Relaxed crystal structures

Sc2WO6 (P2/c), relaxed in r2SCAN+U:
{"group": "P2/c", "cell": {"a": 7.337, "b": 5.085, "c": 10.88, "beta": 104.93}, "sites": [["W", "4g", 0.278, 0.2599, 0.3863], ["Sc", "2e", 0, 0.7423, 0.25], ["Sc", "2f", 0.5, 0.6892, 0.25], ["Sc", "4g", 0.2043, 0.1787, 0.081], ["O", "4g", 0.1563, 0.5525, 0.4316], ["O", "4g", 0.5163, 0.3655, 0.382], ["O", "4g", 0.2901, 0.9732, 0.2688], ["O", "4g", 0.3689, 0.1469, 0.5534], ["O", "4g", 0.0535, 0.0434, 0.394], ["O", "4g", 0.1988, 0.4616, 0.2201]]}

Al2WO6 (P321), relaxed in r2SCAN+U:
{"group": "P321", "cell": {"a": 8.275, "c": 4.346}, "sites": [["Al", "3e", 0.3567, 0, 0], ["Al", "3f", 0.6916, 0, 0.5], ["W", "1a", 0, 0, 0], ["W", "2d", "1/3", "2/3", 0.4958], ["O", "6g", 0.1023, 0.2239, 0.2363], ["O", "6g", 0.11, 0.5691, 0.2574], ["O", "6g", 0.2176, 0.4425, 0.7345]]}

BeWO4 (P3121), relaxed in r2SCAN+U:
{"group": "P3_121", "cell": {"a": 5.16, "c": 11.35}, "sites": [["W", "3a", 0.4623, 0, "1/3"], ["Be", "3b", 0.4644, 0, "5/6"], ["O", "6c", 0.4117, 0.2862, 0.3958], ["O", "6c", 0.4164, 0.2633, 0.887]]}
